Relaxed structures from a DFT study of an adatom of W on free-standing monolayer h-BN

They can include metastable forms and reference structures, such as a clean host or a free molecule. Learned potentials proposed many of the starting structures, and made any amorphous part.

A slab (B81N81W, charge -1, net moment 1 μB), relaxed in r2SCAN+rVV10:
163
Lattice="22.4948 0 0 -11.2474 19.4811 0 0 0 16" pbc="T T F"
B 9.997 -0.001 6.929
B 12.497 -0.001 6.917
B 14.998 -0.001 6.925
N 9.999 1.442 6.94
N 12.498 1.443 6.925
N 14.996 1.442 6.931
B 11.246 2.163 6.933
B 13.748 2.163 6.927
B 16.25 2.163 6.941
N 11.248 3.607 6.933
N 13.747 3.607 6.926
N 16.247 3.608 6.933
N 18.746 3.609 6.948
B -2.495 4.328 6.936
B 0.002 4.33 6.936
B 9.996 4.328 6.939
B 12.497 4.328 6.927
B 14.999 4.328 6.925
B 17.5 4.327 6.931
N -2.499 5.775 6.906
N 0 5.779 6.902
N 2.501 5.779 6.914
N 5 5.776 6.931
N 7.498 5.773 6.935
N 9.998 5.772 6.929
N 12.498 5.772 6.921
N 14.997 5.772 6.915
N 17.497 5.773 6.911
B -3.747 6.493 6.9
B -1.248 6.494 6.893
B 1.251 6.495 6.896
B 3.749 6.494 6.911
B 6.247 6.493 6.923
B 8.746 6.493 6.925
B 11.247 6.494 6.921
B 13.748 6.494 6.914
B 16.248 6.493 6.907
N -3.748 7.938 6.883
N -1.249 7.94 6.874
N 1.25 7.941 6.875
N 3.75 7.94 6.888
N 6.249 7.938 6.903
N 8.748 7.937 6.912
N 11.248 7.937 6.914
N 13.747 7.937 6.908
N 16.247 7.937 6.895
B -4.997 8.659 6.885
B -2.498 8.659 6.873
B 0.001 8.659 6.868
B 2.5 8.659 6.876
B 4.999 8.659 6.891
B 7.498 8.658 6.904
B 9.997 8.659 6.912
B 12.498 8.66 6.912
B 14.998 8.66 6.9
N -4.997 10.101 6.878
N -2.498 10.102 6.863
N 0.001 10.103 6.859
N 2.5 10.103 6.866
N 4.999 10.102 6.881
N 7.498 10.101 6.898
N 9.997 10.101 6.911
N 12.498 10.101 6.913
N 14.998 10.101 6.898
B -6.247 10.825 6.889
B -3.748 10.823 6.869
B -1.249 10.823 6.859
B 1.25 10.823 6.86
B 3.749 10.823 6.872
B 6.248 10.823 6.89
B 8.748 10.824 6.907
B 11.248 10.827 6.919
B 13.747 10.827 6.911
N -6.245 12.264 6.891
N -3.746 12.265 6.868
N -1.248 12.266 6.858
N 1.25 12.266 6.86
N 3.748 12.266 6.872
N 6.247 12.265 6.891
N 8.746 12.264 6.913
N 11.247 12.265 6.932
N 13.748 12.265 6.923
B -7.497 12.991 6.916
B -4.997 12.988 6.883
B -2.498 12.988 6.865
B 0.001 12.987 6.861
B 2.5 12.987 6.868
B 4.999 12.987 6.885
B 7.498 12.988 6.907
B 9.997 12.99 6.933
B 12.498 12.995 6.946
N -7.492 14.426 6.934
N -4.993 14.427 6.892
N -2.495 14.429 6.873
N 0.002 14.429 6.868
N 2.499 14.43 6.875
N 4.996 14.429 6.892
N 7.494 14.427 6.918
B -6.246 15.153 6.923
B -3.747 15.152 6.891
B -1.248 15.152 6.877
B 1.25 15.152 6.877
B 3.749 15.151 6.889
B 6.248 15.151 6.912
B 8.747 15.152 6.946
N -6.237 16.589 6.947
N -3.742 16.592 6.912
N -1.246 16.593 6.892
N 1.251 16.594 6.889
N 3.747 16.593 6.901
N 6.243 16.592 6.927
B -4.997 17.316 6.949
B -2.498 17.316 6.912
B 0.001 17.316 6.898
B 2.5 17.316 6.901
B 4.999 17.315 6.92
N -9.997 18.759 6.943
N -2.495 18.758 6.933
N 0.002 18.759 6.912
N 2.499 18.759 6.913
N 4.996 18.758 6.932
N 7.5 1.442 6.986
N 17.495 1.442 6.959
N 19.994 1.444 7.012
N -0.002 1.46 7.048
B -1.24 2.163 7.007
B 1.255 2.169 7.038
B 6.24 2.159 7.017
B 8.744 2.162 6.961
B 18.753 2.161 6.974
N -1.25 3.615 6.954
N 1.25 3.62 6.956
N 3.751 3.616 6.987
N 6.249 3.609 6.985
N 8.748 3.608 6.955
B 2.5 4.331 6.953
B 4.996 4.328 6.968
B 7.494 4.326 6.959
N 9.993 14.426 6.953
N 12.497 14.429 6.979
B -8.744 15.16 6.98
B 11.245 15.158 6.992
N -8.735 16.585 7.022
N 8.739 16.589 6.964
N 11.234 16.585 7.032
B -7.491 17.319 7.025
B 7.498 17.315 6.956
B 9.994 17.315 7.019
N -4.99 18.756 6.986
N 7.492 18.757 6.974
B -3.751 19.478 6.969
B 6.251 19.479 6.956
B 8.752 19.475 7.019
N 5.002 1.444 7.072
N 2.5 1.468 7.112
B 3.738 2.164 7.063
B -9.999 17.316 7.138
N -7.475 18.747 7.109
N 9.981 18.751 7.058
B -6.254 19.472 7.062
B -11.246 19.478 7.183
B -8.754 19.476 7.315
W -9.918 18.819 9.142

A slab (B81N81W, charge -1, net moment 1 μB), relaxed in r2SCAN+rVV10:
163
Lattice="22.4948 0 0 -11.2474 19.4811 0 0 0 16" pbc="T T F"
N -0.007 1.447 7.072
N 2.505 1.446 7.06
N -9.998 18.754 7.068
B 9.999 -0.001 7.235
N 5.004 1.441 7.186
N 7.502 1.441 7.218
N 10 1.442 7.241
N 19.99 1.441 7.222
B -1.248 2.163 7.193
B 3.747 2.163 7.172
B 6.244 2.16 7.213
B 8.746 2.162 7.236
B 18.751 2.16 7.246
N -1.25 3.613 7.216
N 1.25 3.646 7.188
N 3.75 3.612 7.199
N 6.249 3.608 7.225
N 8.749 3.607 7.245
B -2.493 4.327 7.241
B 0.006 4.338 7.206
B 2.493 4.338 7.198
B 4.993 4.326 7.221
B 7.494 4.326 7.241
N -2.5 5.776 7.245
N -0.002 5.787 7.212
N 2.502 5.787 7.206
N 5 5.776 7.23
N 7.499 5.772 7.248
B -1.249 6.497 7.232
B 1.25 6.499 7.215
B 3.749 6.497 7.224
B 6.246 6.492 7.243
N -1.251 7.944 7.237
N 1.25 7.946 7.227
N 3.751 7.943 7.233
N 6.249 7.938 7.248
B -2.499 8.66 7.246
B 0 8.661 7.234
B 2.5 8.661 7.233
B 4.999 8.66 7.244
N -2.499 10.104 7.244
N 0 10.106 7.238
N 2.5 10.105 7.24
N 4.999 10.103 7.248
B -3.748 10.823 7.245
B -1.249 10.824 7.241
B 1.25 10.824 7.241
B 3.749 10.824 7.246
N -6.247 12.265 7.24
N -3.747 12.265 7.237
N -1.248 12.266 7.239
N 1.25 12.267 7.243
N 3.748 12.266 7.248
N 13.748 12.266 7.249
B -7.497 12.99 7.239
B -4.997 12.987 7.233
B -2.498 12.987 7.235
B 0.001 12.987 7.24
B 2.499 12.987 7.247
B 12.497 12.993 7.249
N -7.495 14.428 7.223
N -4.993 14.426 7.218
N -2.495 14.428 7.227
N 0.002 14.429 7.239
N 2.498 14.429 7.247
N 7.493 14.426 7.247
N 9.995 14.428 7.245
N 12.498 14.43 7.236
B -8.747 15.159 7.221
B -6.244 15.15 7.209
B -3.746 15.15 7.217
B -1.248 15.151 7.232
B 1.25 15.151 7.244
B 3.748 15.151 7.25
B 6.246 15.15 7.247
B 8.745 15.151 7.24
B 11.247 15.159 7.236
N -8.743 16.592 7.195
N -6.236 16.585 7.185
N -3.74 16.59 7.207
N -1.245 16.593 7.229
N 1.25 16.593 7.245
N 6.241 16.59 7.243
N 8.736 16.585 7.224
N 11.244 16.592 7.215
B -9.997 17.319 7.184
B -7.487 17.317 7.179
B -4.993 17.313 7.191
B -2.496 17.315 7.218
B 0.001 17.316 7.239
B 4.996 17.315 7.249
B 7.494 17.314 7.232
B 9.987 17.318 7.214
N -7.463 18.739 7.158
N 9.964 18.74 7.2
N -4.984 18.754 7.183
N -2.492 18.757 7.218
N 0.002 18.758 7.242
N 7.484 18.754 7.227
B -8.726 19.469 7.24
B -6.243 19.471 7.175
B -3.746 19.478 7.207
B 6.246 19.478 7.245
B 8.743 19.471 7.217
B 12.497 -0.001 7.252
B 14.995 -0.001 7.257
N 12.497 1.442 7.257
N 14.995 1.442 7.263
N 17.492 1.442 7.254
B 1.249 2.186 7.262
B 11.247 2.163 7.253
B 13.748 2.163 7.264
B 16.249 2.163 7.263
N 11.248 3.607 7.259
N 13.747 3.607 7.268
N 16.246 3.607 7.267
N 18.745 3.608 7.252
B 9.996 4.328 7.256
B 12.497 4.328 7.266
B 14.999 4.328 7.27
B 17.501 4.326 7.262
N 9.998 5.772 7.26
N 12.497 5.772 7.268
N 14.997 5.772 7.27
N 17.496 5.773 7.263
B -3.746 6.493 7.255
B 8.746 6.492 7.257
B 11.247 6.493 7.266
B 13.748 6.493 7.27
B 16.249 6.493 7.267
N -3.749 7.939 7.253
N 8.748 7.937 7.259
N 11.248 7.937 7.266
N 13.747 7.937 7.268
N 16.246 7.937 7.264
B -4.997 8.658 7.257
B 7.497 8.658 7.255
B 9.997 8.659 7.264
B 12.497 8.659 7.267
B 14.998 8.659 7.264
N -4.998 10.101 7.251
N 7.498 10.101 7.257
N 9.998 10.101 7.263
N 12.497 10.101 7.263
N 14.997 10.101 7.258
B -6.248 10.824 7.251
B 6.248 10.823 7.254
B 8.748 10.824 7.26
B 11.248 10.825 7.262
B 13.747 10.825 7.258
N 6.247 12.265 7.254
N 8.747 12.265 7.257
N 11.247 12.266 7.256
B 4.998 12.987 7.251
B 7.497 12.987 7.254
B 9.998 12.991 7.254
N 4.995 14.428 7.25
N 3.746 16.593 7.25
B 2.499 17.316 7.251
N 2.498 18.758 7.254
N 4.992 18.757 7.251
B 11.228 19.471 7.268
W 1.266 0.718 8.94

A slab (B81N81W, charge -1, net moment 3 μB), relaxed in r2SCAN+rVV10:
163
Lattice="22.4948 0 0 -11.2474 19.4811 0 0 0 16" pbc="T T F"
N -2.498 5.774 6.845
N 0.001 5.776 6.83
N 2.501 5.776 6.829
N 5.001 5.774 6.843
N 7.499 5.772 6.848
N 9.999 5.771 6.844
N 12.499 5.771 6.842
N 14.998 5.771 6.846
B -3.745 6.491 6.832
B -1.246 6.492 6.819
B 1.251 6.492 6.809
B 3.749 6.492 6.817
B 6.247 6.491 6.829
B 8.747 6.492 6.834
B 11.248 6.493 6.834
B 13.749 6.493 6.835
B 16.25 6.492 6.836
N -3.747 7.937 6.803
N -1.248 7.938 6.786
N 1.251 7.939 6.776
N 3.751 7.938 6.783
N 6.25 7.937 6.799
N 8.749 7.936 6.812
N 11.249 7.936 6.818
N 13.749 7.936 6.82
N 16.248 7.936 6.815
B -4.996 8.658 6.804
B -2.497 8.657 6.787
B 0.002 8.657 6.772
B 2.501 8.657 6.771
B 4.999 8.657 6.783
B 7.499 8.658 6.799
B 9.998 8.658 6.812
B 12.499 8.659 6.817
B 14.999 8.658 6.814
N -4.996 10.101 6.795
N -2.497 10.101 6.776
N 0.002 10.102 6.761
N 2.501 10.102 6.759
N 5 10.101 6.772
N 7.499 10.101 6.791
N 9.999 10.101 6.807
N 12.499 10.101 6.815
N 14.999 10.101 6.811
B -6.246 10.824 6.808
B -3.747 10.823 6.788
B -1.248 10.822 6.769
B 1.251 10.822 6.76
B 3.75 10.822 6.766
B 6.25 10.823 6.783
B 8.749 10.824 6.804
B 11.249 10.826 6.817
B 13.749 10.826 6.819
N -6.245 12.265 6.82
N -3.746 12.265 6.796
N -1.247 12.265 6.775
N 1.251 12.265 6.765
N 3.75 12.265 6.771
N 6.249 12.265 6.791
N 8.748 12.265 6.815
N 11.249 12.266 6.833
N 13.749 12.266 6.835
B -7.496 12.991 6.845
B -4.996 12.989 6.82
B -2.497 12.987 6.794
B 0.002 12.987 6.777
B 2.501 12.987 6.775
B 5 12.987 6.79
B 7.499 12.989 6.815
B 9.998 12.991 6.841
B 12.499 12.993 6.85
N -4.994 14.428 6.846
N -2.495 14.428 6.815
N 0.003 14.429 6.794
N 2.5 14.429 6.793
N 4.998 14.428 6.811
N 7.496 14.428 6.841
B -3.746 15.152 6.848
B -1.248 15.151 6.816
B 1.251 15.151 6.803
B 3.75 15.151 6.813
B 6.249 15.152 6.843
N -1.245 16.593 6.841
N 1.251 16.593 6.825
N 3.748 16.593 6.838
B 0.002 17.315 6.842
B 2.501 17.315 6.841
B 9.999 -0.002 6.882
B 12.499 -0.002 6.863
B 14.999 -0.002 6.881
N 7.502 1.442 6.949
N 10 1.442 6.888
N 12.499 1.442 6.87
N 14.998 1.442 6.888
N 17.496 1.442 6.948
B 8.745 2.161 6.909
B 11.248 2.162 6.875
B 13.75 2.162 6.875
B 16.252 2.161 6.91
N -1.249 3.613 6.934
N 1.251 3.616 6.918
N 3.752 3.613 6.933
N 6.25 3.608 6.925
N 8.75 3.607 6.89
N 11.249 3.607 6.867
N 13.749 3.607 6.867
N 16.248 3.607 6.891
N 18.747 3.608 6.927
B -2.493 4.326 6.902
B 0.003 4.326 6.893
B 2.499 4.326 6.892
B 4.995 4.326 6.901
B 7.495 4.325 6.888
B 9.997 4.327 6.866
B 12.499 4.327 6.858
B 15.001 4.327 6.868
B 17.503 4.325 6.889
N 17.498 5.772 6.851
N -7.493 14.428 6.88
N 9.996 14.428 6.877
N 12.499 14.43 6.884
B -8.744 15.157 6.914
B -6.245 15.155 6.887
B 8.748 15.155 6.882
B 11.247 15.157 6.912
N -6.239 16.59 6.936
N -3.742 16.592 6.883
N 6.244 16.592 6.879
N 8.741 16.59 6.932
B -4.995 17.316 6.936
B -2.497 17.315 6.874
B 5 17.315 6.871
B 7.498 17.316 6.932
N -2.494 18.757 6.897
N 0.003 18.758 6.86
N 2.5 18.758 6.859
N 4.997 18.757 6.895
B -3.749 19.478 6.942
B 6.252 19.478 6.94
B -1.235 2.161 7.039
B 1.251 2.164 7.048
B 3.737 2.161 7.039
B 6.241 2.159 6.979
B 18.756 2.159 6.98
N -8.74 16.589 6.971
N 11.242 16.589 6.969
B -7.488 17.326 7.021
B 9.991 17.326 7.018
B 12.499 17.308 6.997
N -9.996 18.746 7.04
N -4.988 18.756 6.975
N 7.491 18.756 6.972
N 5.004 1.443 7.055
N 19.994 1.443 7.055
N -0.002 1.464 7.118
N 2.504 1.463 7.118
N -7.473 18.747 7.14
N 9.975 18.747 7.138
B -6.251 19.473 7.064
B 8.753 19.473 7.062
B -11.246 19.474 7.375
B -8.747 19.474 7.374
W -9.998 18.984 9.241

A slab (B81N81W, charge -1, net moment 5 μB), relaxed in r2SCAN+rVV10:
163
Lattice="22.4948 0 0 -11.2474 19.4811 0 0 0 16" pbc="T T F"
N -1.249 12.266 6.444
N 1.25 12.266 6.444
B 0 12.987 6.443
N 0 14.43 6.444
B 9.997 -0.001 6.477
B 12.499 -0.001 6.477
N 7.498 1.442 6.514
N 9.998 1.442 6.484
N 12.498 1.442 6.483
N 14.998 1.442 6.514
B 6.242 2.161 6.546
B 8.745 2.162 6.498
B 11.248 2.163 6.484
B 13.75 2.162 6.498
B 16.254 2.161 6.546
N 6.248 3.607 6.536
N 8.748 3.607 6.498
N 11.248 3.607 6.486
N 13.748 3.607 6.498
N 16.248 3.607 6.535
B 4.993 4.324 6.546
B 7.494 4.326 6.51
B 9.997 4.328 6.49
B 12.499 4.327 6.49
B 15.001 4.326 6.51
B 17.503 4.324 6.546
N -2.499 5.774 6.525
N 0 5.776 6.529
N 2.499 5.774 6.525
N 4.998 5.772 6.514
N 7.498 5.772 6.498
N 9.998 5.772 6.488
N 12.498 5.772 6.488
N 14.998 5.772 6.498
N 17.497 5.772 6.514
B -3.746 6.491 6.507
B -1.248 6.492 6.511
B 1.249 6.492 6.511
B 3.746 6.491 6.507
B 6.246 6.492 6.499
B 8.747 6.493 6.49
B 11.248 6.493 6.487
B 13.749 6.493 6.49
B 16.25 6.492 6.498
N -3.748 7.937 6.482
N -1.249 7.939 6.479
N 1.25 7.939 6.479
N 3.749 7.937 6.482
N 6.248 7.937 6.484
N 8.748 7.937 6.486
N 11.248 7.937 6.488
N 13.748 7.937 6.486
N 16.247 7.937 6.484
B -4.997 8.658 6.477
B -2.498 8.657 6.472
B 0 8.657 6.47
B 2.499 8.657 6.472
B 4.998 8.658 6.478
B 7.497 8.659 6.484
B 9.998 8.66 6.49
B 12.498 8.66 6.49
B 14.998 8.659 6.484
N -4.998 10.101 6.468
N -2.499 10.102 6.457
N 0 10.102 6.453
N 2.499 10.102 6.457
N 4.999 10.101 6.468
N 7.498 10.102 6.484
N 9.998 10.102 6.499
N 12.498 10.102 6.499
N 14.997 10.102 6.484
B -6.248 10.824 6.478
B -3.748 10.823 6.46
B -1.249 10.822 6.45
B 1.25 10.822 6.45
B 3.749 10.823 6.46
B 6.249 10.824 6.478
B 8.748 10.826 6.499
B 11.248 10.827 6.511
B 13.747 10.826 6.499
N -6.247 12.266 6.482
N -3.748 12.265 6.457
N 3.749 12.265 6.457
N 6.248 12.266 6.482
N 8.748 12.267 6.515
N 11.248 12.267 6.536
N 13.748 12.267 6.515
B -7.498 12.991 6.508
B -4.999 12.988 6.472
B -2.499 12.987 6.45
B 2.5 12.987 6.45
B 4.999 12.988 6.472
B 7.499 12.991 6.508
B 9.999 12.995 6.547
B 12.497 12.995 6.547
N -7.496 14.429 6.526
N -4.996 14.429 6.48
N -2.498 14.43 6.453
N 2.499 14.43 6.453
N 4.997 14.429 6.48
N 7.497 14.429 6.525
B -6.249 15.154 6.511
B -3.749 15.152 6.47
B -1.25 15.152 6.45
B 1.25 15.152 6.45
B 3.75 15.152 6.47
B 6.25 15.154 6.511
N -6.245 16.593 6.529
N -3.747 16.593 6.48
N -1.249 16.594 6.457
N 1.25 16.594 6.457
N 3.748 16.593 6.48
N 6.245 16.593 6.529
B -5.001 17.316 6.511
B -2.5 17.316 6.472
B 0 17.316 6.46
B 2.501 17.316 6.472
B 5.001 17.316 6.511
N -4.997 18.758 6.525
N -2.498 18.758 6.482
N 0 18.759 6.468
N 2.499 18.758 6.482
N 4.998 18.758 6.525
B -3.752 19.479 6.507
B 3.753 19.479 6.507
N 4.999 1.442 6.588
N 17.497 1.442 6.587
B 3.737 2.157 6.637
B 18.758 2.157 6.637
N -1.249 3.613 6.609
N 1.25 3.613 6.609
N 3.748 3.607 6.588
N 18.747 3.607 6.587
B -2.493 4.325 6.574
B 0 4.326 6.585
B 2.494 4.325 6.575
N 9.997 14.431 6.588
N 12.498 14.431 6.588
B -8.748 15.159 6.575
B 8.749 15.159 6.575
B 11.248 15.166 6.637
N -8.743 16.592 6.609
N 8.744 16.592 6.609
B -7.501 17.318 6.585
B 7.501 17.318 6.585
N -7.493 18.757 6.609
N 7.494 18.757 6.609
B -6.255 19.478 6.575
B 6.255 19.478 6.574
N 2.501 1.443 6.724
N 19.995 1.443 6.724
B -1.234 2.159 6.721
B 1.235 2.159 6.721
N 11.248 16.594 6.724
B -9.994 17.332 6.72
B 9.995 17.332 6.72
B -8.76 19.47 6.721
B 8.76 19.47 6.72
N 0 1.463 6.822
N -9.98 18.749 6.822
N 9.981 18.749 6.821
B 0 0 7.219
W -0.002 0.002 9.557

A slab (B81N81W, charge -1, net moment 5 μB), relaxed in HSE06:
163
Lattice="22.4557 0 0 -11.2278 19.4472 0 0 0 16" pbc="T T F"
B 9.979 -0.001 6.434
B 12.477 -0.001 6.434
N 9.98 1.44 6.444
N 12.476 1.44 6.444
B 11.228 2.159 6.446
N -3.742 7.923 6.438
N -1.247 7.925 6.433
N 1.247 7.925 6.433
N 3.742 7.923 6.438
N 6.237 7.923 6.445
N 16.219 7.923 6.444
B -4.989 8.643 6.434
B -2.494 8.642 6.425
B 0 8.642 6.421
B 2.494 8.642 6.425
B 4.989 8.643 6.435
B 7.484 8.644 6.447
B 14.972 8.644 6.447
N -4.99 10.084 6.422
N -2.495 10.084 6.405
N 0 10.085 6.399
N 2.495 10.084 6.405
N 4.99 10.084 6.422
N 7.485 10.084 6.445
N 14.971 10.084 6.445
B -6.237 10.806 6.434
B -3.742 10.804 6.41
B -1.247 10.804 6.396
B 1.247 10.804 6.397
B 3.742 10.804 6.41
B 6.237 10.806 6.435
N -6.237 12.245 6.437
N -3.742 12.244 6.405
N -1.247 12.245 6.388
N 1.247 12.245 6.388
N 3.742 12.244 6.405
N 6.237 12.245 6.438
B -4.99 12.966 6.424
B -2.495 12.965 6.396
B 0 12.965 6.387
B 2.495 12.965 6.396
B 4.991 12.966 6.425
N -4.989 14.405 6.432
N -2.494 14.405 6.399
N 0 14.405 6.387
N 2.494 14.405 6.399
N 4.989 14.405 6.433
B -3.743 15.126 6.42
B -1.248 15.126 6.396
B 1.248 15.126 6.396
B 3.744 15.126 6.421
N -3.741 16.565 6.432
N -1.247 16.566 6.405
N 1.247 16.566 6.405
N 3.741 16.565 6.432
B -2.496 17.286 6.424
B 0 17.286 6.41
B 2.497 17.286 6.424
N -2.495 18.726 6.437
N 0 18.726 6.421
N 2.495 18.726 6.437
B 7.481 -0.002 6.466
B 14.974 -0.002 6.467
N 7.484 1.44 6.476
N 14.971 1.44 6.476
B 6.23 2.157 6.51
B 8.729 2.159 6.461
B 13.726 2.159 6.461
B 16.225 2.157 6.51
N 6.236 3.601 6.5
N 8.732 3.601 6.463
N 11.228 3.601 6.451
N 13.724 3.601 6.463
N 16.219 3.601 6.5
B -2.489 4.317 6.541
B 2.489 4.317 6.541
B 4.983 4.317 6.51
B 7.481 4.319 6.475
B 9.979 4.32 6.456
B 12.477 4.32 6.456
B 14.975 4.319 6.475
B 17.472 4.317 6.51
N -2.494 5.763 6.486
N 0 5.765 6.491
N 2.494 5.763 6.486
N 4.989 5.762 6.477
N 7.484 5.762 6.463
N 9.98 5.762 6.455
N 12.476 5.762 6.455
N 14.971 5.762 6.463
N 17.467 5.762 6.477
B -3.739 6.48 6.467
B -1.246 6.48 6.47
B 1.246 6.48 6.47
B 3.739 6.48 6.467
B 6.234 6.48 6.461
B 8.731 6.482 6.456
B 11.228 6.482 6.455
B 13.725 6.482 6.456
B 16.221 6.48 6.461
N 8.732 7.923 6.452
N 11.228 7.923 6.455
N 13.723 7.923 6.452
B 9.98 8.645 6.457
B 12.476 8.645 6.457
N 9.98 10.085 6.464
N 12.476 10.085 6.464
B 8.733 10.808 6.462
B 11.228 10.809 6.476
B 13.723 10.808 6.462
N 8.733 12.246 6.477
N 11.228 12.246 6.501
N 13.723 12.246 6.477
B -7.486 12.969 6.467
B 7.486 12.969 6.468
B 9.981 12.973 6.511
B 12.475 12.973 6.511
N -7.484 14.405 6.486
N 7.484 14.405 6.487
B -8.734 15.133 6.541
B -6.239 15.128 6.47
B 6.239 15.128 6.47
B 8.734 15.133 6.541
N -6.235 16.564 6.491
N 6.235 16.564 6.491
B -4.993 17.286 6.47
B 4.993 17.286 6.47
N -4.989 18.726 6.486
N 4.989 18.726 6.486
B -6.245 19.444 6.54
B 6.245 19.444 6.541
N 4.989 1.439 6.552
N 17.467 1.439 6.553
B 3.73 2.154 6.604
B 18.725 2.154 6.604
N -1.247 3.605 6.58
N 1.247 3.605 6.58
N 3.741 3.601 6.553
N 18.715 3.601 6.553
B 0 4.318 6.554
N 9.98 14.407 6.554
N 12.476 14.407 6.553
B 11.228 15.14 6.605
N -8.729 16.565 6.58
N 8.729 16.565 6.58
B -7.488 17.288 6.554
B 7.489 17.288 6.554
N -7.482 18.725 6.579
N 7.482 18.725 6.58
N 2.496 1.441 6.694
N 19.96 1.441 6.694
B -1.233 2.155 6.695
B 1.233 2.155 6.695
N 11.228 16.565 6.694
B -9.978 17.302 6.695
B 9.978 17.302 6.696
B -8.745 19.437 6.695
B 8.745 19.437 6.696
N 0 1.458 6.801
N -9.965 18.718 6.801
N 9.965 18.718 6.802
B 0 0 7.179
W 0.003 -0.001 9.613

A slab (B81N81W, charge -1, net moment 3 μB), relaxed in HSE06:
163
Lattice="22.4557 0 0 -11.2278 19.4472 0 0 0 16" pbc="T T F"
B 0 8.642 6.745
B 2.495 8.642 6.745
N -2.495 10.084 6.744
N 0 10.085 6.731
N 2.495 10.085 6.731
N 4.99 10.084 6.744
B -1.247 10.804 6.737
B 1.248 10.804 6.73
B 3.742 10.804 6.738
N -1.247 12.244 6.741
N 1.248 12.245 6.733
N 3.742 12.244 6.742
B 0 12.965 6.744
B 2.495 12.965 6.744
B 9.979 -0.001 6.847
B 12.475 -0.001 6.827
B 14.971 -0.001 6.848
N 12.475 1.44 6.834
B 11.227 2.159 6.839
B 13.724 2.159 6.84
N 11.228 3.601 6.832
N 13.723 3.601 6.832
B 9.978 4.32 6.833
B 12.475 4.32 6.823
B 14.973 4.32 6.833
N -2.495 5.764 6.818
N 0 5.766 6.808
N 2.495 5.766 6.808
N 4.99 5.764 6.818
N 7.485 5.762 6.819
N 9.98 5.762 6.812
N 12.475 5.762 6.807
N 14.971 5.762 6.812
N 17.466 5.762 6.819
B -3.74 6.48 6.802
B -1.246 6.48 6.794
B 1.248 6.48 6.787
B 3.741 6.48 6.794
B 6.235 6.48 6.802
B 8.73 6.481 6.803
B 11.227 6.482 6.801
B 13.724 6.482 6.801
B 16.221 6.481 6.803
N -3.742 7.924 6.771
N -1.247 7.925 6.758
N 1.248 7.925 6.751
N 3.743 7.925 6.758
N 6.237 7.924 6.772
N 8.732 7.923 6.782
N 11.228 7.923 6.787
N 13.723 7.923 6.786
N 16.218 7.923 6.782
B -4.989 8.643 6.771
B -2.494 8.642 6.756
B 4.989 8.642 6.757
B 7.484 8.643 6.771
B 9.979 8.644 6.781
B 12.475 8.645 6.785
B 14.971 8.644 6.781
N -4.989 10.084 6.762
N 7.485 10.084 6.763
N 9.98 10.084 6.778
N 12.475 10.085 6.784
N 14.971 10.084 6.778
B -6.237 10.806 6.775
B -3.742 10.805 6.755
B 6.237 10.805 6.756
B 8.732 10.806 6.776
B 11.228 10.808 6.789
B 13.723 10.808 6.788
N -6.236 12.245 6.788
N -3.741 12.244 6.762
N 6.236 12.244 6.763
N 8.731 12.245 6.789
N 11.227 12.246 6.806
N 13.723 12.246 6.806
B -7.484 12.97 6.816
B -4.989 12.967 6.787
B -2.495 12.965 6.76
B 4.99 12.965 6.761
B 7.485 12.967 6.789
B 9.98 12.97 6.817
B 12.475 12.972 6.825
N -4.987 14.404 6.815
N -2.493 14.404 6.78
N 0.001 14.404 6.76
N 2.494 14.404 6.76
N 4.988 14.404 6.782
N 7.482 14.404 6.816
B -3.742 15.127 6.815
B -1.247 15.126 6.781
B 1.248 15.125 6.769
B 3.742 15.125 6.782
B 6.237 15.127 6.817
N -1.245 16.565 6.805
N 1.248 16.565 6.79
N 3.74 16.565 6.806
B -2.495 17.286 6.841
B 0 17.286 6.806
B 2.495 17.286 6.807
B 4.99 17.286 6.842
N 0.001 18.726 6.824
N 2.494 18.726 6.824
N 7.487 1.44 6.919
N 9.981 1.44 6.853
N 14.97 1.44 6.854
N 17.464 1.44 6.92
B 8.728 2.158 6.877
B 16.222 2.158 6.878
N -1.248 3.607 6.915
N 1.248 3.609 6.905
N 3.744 3.607 6.915
N 6.238 3.602 6.899
N 8.733 3.601 6.858
N 16.218 3.601 6.859
N 18.713 3.602 6.9
B -2.489 4.318 6.878
B 0.002 4.318 6.875
B 2.493 4.318 6.875
B 4.985 4.318 6.878
B 7.48 4.318 6.859
B 17.471 4.318 6.859
N -7.482 14.404 6.855
N 9.977 14.404 6.856
N 12.475 14.406 6.865
B -8.731 15.132 6.898
B -6.236 15.13 6.86
B 8.731 15.13 6.862
B 11.226 15.132 6.898
N -6.23 16.562 6.915
N -3.737 16.564 6.851
N 6.232 16.563 6.853
N 8.725 16.562 6.917
B -4.988 17.287 6.91
B 7.484 17.287 6.911
N -4.982 18.724 6.95
N -2.491 18.725 6.863
N 4.987 18.725 6.864
B -3.745 19.445 6.912
B 6.24 19.445 6.913
N 4.994 1.441 7.038
N 19.957 1.441 7.039
B -1.234 2.157 7.028
B 1.248 2.16 7.045
B 3.729 2.157 7.027
B 6.228 2.155 6.955
B 18.722 2.155 6.956
N -8.726 16.562 6.968
N 11.222 16.562 6.969
B -7.476 17.298 7.012
B 9.972 17.298 7.014
B 12.475 17.28 7.005
N 7.477 18.724 6.952
B -6.242 19.439 7.049
N -0.004 1.461 7.12
N 2.499 1.461 7.12
N -9.98 18.715 7.073
N -7.461 18.715 7.139
N 9.956 18.715 7.141
B 8.737 19.439 7.051
B -8.731 19.44 7.388
B 11.227 19.441 7.388
W -9.981 18.972 9.27
